Relaxed point defects in CsSnBr3 (Pnma)

Each is one defect in a periodic cell, named by the atoms that it adds and removes. Nearby atoms may have rearranged, and its site needn't be the most stable one. Unless it was free, the lattice is the bulk crystal's, which may come from another functional.

One interstitial H atom (Br36Cs12HSn12, charge +1), relaxed in r2SCAN+rVV10:
61
Lattice="8.1952 0 -8.0012 0 -11.5748 0 -8.1952 0 -16.0024" pbc="T T T"
Br -0.075 -2.895 -23.767
Cs 0.035 -8.689 -20.49
Cs 0.494 -2.89 -20.062
Sn -4.011 -0.121 -19.958
Sn -4.007 -5.658 -19.95
Br -3.347 -8.672 -19.054
Br -1.803 -4.984 -18.222
Br -1.801 -0.779 -18.225
H -2.029 -8.667 -17.95
Br -5.819 -5.46 -17.754
Br -5.826 -0.31 -17.765
Br 2.284 -5.491 -17.687
Br 2.286 -0.335 -17.694
Br -0.681 -8.666 -16.915
Sn -0.052 -5.632 -15.99
Sn -0.048 -0.13 -15.998
Cs 3.983 -8.679 -15.94
Cs -3.947 -2.882 -15.859
Cs -4.535 -8.68 -15.607
Br 0.076 -2.879 -15.287
Br -2.302 -11.27 -14.216
Br -2.312 -6.076 -14.226
Br -6.301 -11.533 -13.827
Br 1.733 -11.065 -13.807
Br 1.721 -6.28 -13.792
Br -6.31 -5.839 -13.816
Br 3.943 -2.894 -12.371
Br -3.879 -2.896 -12.166
Sn 4.022 -11.561 -12.05
Sn 4.022 -5.799 -12.044
Cs -0.329 -8.684 -11.913
Sn -4.06 -5.772 -11.933
Sn -4.06 -0.016 -11.933
Br -4.272 -8.681 -11.678
Br 4.09 -8.678 -11.691
Cs 0.262 -2.898 -11.625
Br 6.363 -5.553 -10.304
Br 6.36 -0.229 -10.305
Br -1.775 -5.642 -10.167
Br -1.779 -0.15 -10.167
Br 2.309 -5.589 -9.696
Br 2.303 -0.198 -9.711
Cs 4.411 -2.889 -8.262
Br -0.024 -8.682 -8.222
Cs -3.713 -2.902 -8.09
Cs 3.857 -8.684 -7.997
Sn 0.069 -11.555 -7.894
Sn 0.072 -5.809 -7.888
Br 0.099 -2.893 -7.624
Br 5.953 -11.286 -6.265
Br 5.957 -6.096 -6.263
Br -2.317 -11.369 -6.24
Br -2.319 -5.996 -6.239
Br 1.87 -11.114 -5.646
Br 1.869 -6.254 -5.637
Br 3.883 -2.889 -4.608
Cs -0.431 -8.685 -4.096
Cs 0.212 -2.892 -3.908
Br 0.057 -8.685 -0.353
Sn -0.014 -5.767 -0.064
Sn -0.014 -0.023 -0.07

One interstitial H atom (Br36Cs12HSn12, charge -1), relaxed in r2SCAN+rVV10:
61
Lattice="8.1952 0 -8.0012 0 -11.5748 0 -8.1952 0 -16.0024" pbc="T T T"
Br -0.146 -2.853 -23.767
Cs -0.735 -8.822 -20.159
Cs 0.366 -2.764 -19.904
Br -1.678 -5.528 -18.554
Br -1.85 -0.252 -18.301
Br 2.28 -5.463 -17.7
Br -5.836 -0.375 -17.711
Br 2.356 -0.19 -17.616
Br -5.727 -5.498 -17.278
Br -0.09 -8.65 -16.451
Cs -4.242 -8.848 -16.307
Sn -0.055 -11.541 -16.002
Sn -0.051 -5.752 -16.049
Cs -3.866 -2.801 -15.803
Cs 3.515 -8.595 -15.657
Br -0.146 -2.846 -15.661
Sn -7.35 -5.462 -15.087
Br -2.454 -6.212 -14.375
Br -2.375 -11.219 -14.279
H -6.087 -4.52 -14.126
Br 1.644 -5.945 -13.774
Br -6.505 -11.388 -13.688
Br 1.662 -11.283 -13.681
Br -5.984 -7.611 -13.51
Br 4.201 -2.842 -12.496
Sn 4.137 -11.547 -12.057
Cs -0.156 -8.568 -12.078
Sn -4.188 -5.972 -12.094
Br -4.086 -2.595 -12.145
Sn -4.12 -11.422 -11.953
Sn 4.246 -5.713 -11.982
Cs 0.465 -2.836 -11.957
Br 4.046 -8.636 -11.737
Br -3.505 -8.417 -10.99
Br -1.677 -5.255 -10.475
Br 6.482 -0.22 -10.455
Br -1.646 -0.261 -10.421
Br 6.395 -5.597 -10.301
Br 2.386 -5.421 -9.752
Br 2.444 -0.285 -9.678
Br 0.124 -8.65 -8.387
Cs -3.689 -2.877 -8.263
Cs 4.501 -2.934 -8.168
Sn -0.005 -11.542 -8.061
Sn -0.042 -5.72 -8.121
Cs 3.807 -8.576 -8.042
Br -0.024 -2.856 -7.6
Br -2.426 -11.202 -6.462
Br 5.713 -11.23 -6.436
Br -2.373 -6.048 -6.439
Br 5.601 -6.06 -6.277
Br 1.625 -5.966 -5.725
Br 1.584 -11.366 -5.62
Br 4.068 -2.869 -4.488
Cs -0.366 -8.6 -4.157
Sn 4.057 -5.746 -4.094
Sn 3.993 -0.02 -4.1
Br 3.817 -8.671 -3.871
Cs 0.345 -2.999 -3.768
Br 0.054 -8.692 -0.53
Sn -0.005 -11.398 -0.066

One interstitial H atom (Br36Cs12HSn12, atomic moments summing to 0.8 μB), loosely relaxed in r2SCAN+rVV10:
61
Lattice="8.1952 0 -8.0012 0 -11.5748 0 -8.1952 0 -16.0024" pbc="T T T"
Cs -0.529 -8.85 -20.063
Sn -4.02 -5.713 -20.021
Cs 0.28 -2.872 -19.967
Br -4.178 -8.635 -19.761
Br -1.769 -5.505 -18.311
Br -1.839 -0.278 -18.318
Br 2.373 -5.557 -17.696
Br 2.357 -0.291 -17.685
Br -5.883 -0.236 -17.695
Br -5.868 -5.499 -17.608
Br -0.018 -8.714 -16.337
Cs -4.321 -8.766 -16.065
Cs -3.766 -2.871 -16.071
Sn 0.028 -5.815 -15.972
Sn -0.013 -0.034 -16.013
Cs 3.683 -8.644 -15.781
Br -0.033 -2.916 -15.687
Sn -7.596 -5.233 -15.481
H -6.541 -4.083 -14.586
Br -2.357 -11.343 -14.313
Br -2.343 -6.124 -14.324
Br 1.73 -5.983 -13.766
Br -6.483 -11.37 -13.728
Br 1.705 -11.378 -13.737
Br -6.21 -6.971 -13.56
Br -4.177 -2.864 -12.342
Br 4.296 -2.858 -12.309
Sn 4.134 -11.53 -12.048
Cs -0.126 -8.666 -12.048
Sn -4.07 -5.966 -11.981
Sn 4.26 -5.75 -11.955
Cs 0.449 -2.913 -11.956
Sn -4.091 -0.07 -12.007
Br 3.99 -8.654 -11.801
Br -3.67 -8.667 -11.334
Br 6.47 -11.494 -10.442
Br -1.717 -0.418 -10.373
Br -1.667 -5.425 -10.318
Br 6.34 -5.745 -10.22
Br 2.339 -5.511 -9.776
Br 2.383 -0.208 -9.711
Br 0.135 -8.661 -8.339
Br 7.628 -2.779 -8.223
Cs 4.071 -8.477 -8.053
Cs -3.731 -2.927 -8.129
Sn 0.008 -11.56 -8.038
Sn 8.137 -11.379 -8.047
Sn 0.04 -5.779 -8.042
Cs 4.079 -2.917 -7.94
Br 0.054 -2.868 -7.625
Br -2.391 -11.281 -6.403
Br 5.745 -11.295 -6.349
Br -2.263 -6.055 -6.306
Br 5.954 -5.847 -6.102
Br 1.866 -5.954 -5.782
Br 1.663 -11.326 -5.673
Br 3.986 -2.848 -4.239
Cs -0.203 -8.536 -4.062
Sn 4.014 -11.533 -4.019
Cs 0.135 -2.933 -3.869
Br -0.03 -8.656 -0.285
